Relaxed structures: P-4m2 Si3Ge(210) [diamond structure (310)] on I4mm Pb2ZrTiO6(100) [perovskite (110)]

1 cell of Si3Ge(210) on 1 of Pb2ZrTiO6(100), with [001] along [010]; the film is strained by +3.4% and −4.2% in the plane and +0.2% along its normal. The learned potential PET-MAD placed the film on the substrate, for up to three pairs of terminations. DFT then relaxed up to 6 Å on each side of the interface, with the rest of the substrate held and the rest of the film rigid, and the same atoms of each slab alone.

The strained slab of P-4m2 Si3Ge(210) [diamond structure (310)] alone (Ge13H6Si39), relaxed in r2SCAN+rVV10:
58
Lattice="5.683 0 0 0 8.287 0 0 0 38.4" pbc="T T F"
Ge 4.634 2.067 7.645
Si 3.99 6.51 7.893
Si 5.595 8.183 8.007
Si 2.098 7.696 8.819
Si 0.26 3.278 9.194
Si 3.393 1.214 9.663
Ge 4.877 5.311 9.765
Si 2.038 2.849 10.643
Si 0.72 6.944 10.638
Ge 4.837 0.346 11.413
Si 3.402 4.559 11.515
Si 0.604 2.018 12.355
Si 2.044 6.218 12.42
Ge 4.871 3.734 13.234
Si 3.441 7.877 13.235
Si 2.028 1.248 14.102
Si 0.651 5.391 14.102
Si 3.441 2.905 14.969
Ge 4.871 7.049 14.968
Si 0.651 0.419 15.836
Si 2.028 4.562 15.836
Ge 4.871 2.077 16.702
Si 3.441 6.22 16.703
Si 0.651 3.734 17.57
Si 2.028 7.877 17.57
Si 3.441 1.248 18.437
Ge 4.871 5.392 18.436
Si 2.028 2.905 19.304
Si 0.651 7.048 19.304
Ge 4.871 0.419 20.17
Si 3.441 4.563 20.171
Si 0.651 2.076 21.038
Si 2.028 6.22 21.038
Ge 4.871 3.734 21.904
Si 3.441 7.877 21.905
Si 2.028 1.248 22.772
Si 0.651 5.391 22.772
Si 3.441 2.905 23.639
Ge 4.871 7.049 23.637
Si 0.655 0.435 24.499
Si 2.032 4.579 24.501
Ge 4.895 2.107 25.373
Si 3.427 6.248 25.375
Si 0.645 3.803 26.242
Si 2.033 7.925 26.23
Si 3.444 1.289 27.081
Ge 4.88 5.495 27.12
Si 2.114 3.012 27.893
Si 0.655 7.169 27.982
Si 3.445 4.67 28.834
Ge 4.782 0.448 28.858
H 1.333 2.473 29.037
H 5.37 1.591 29.668
Si 1.792 6.078 29.721
H 3.921 7.955 29.842
H 4.257 4.057 29.928
H 0.805 5.165 30.366
H 2.25 7.013 30.778
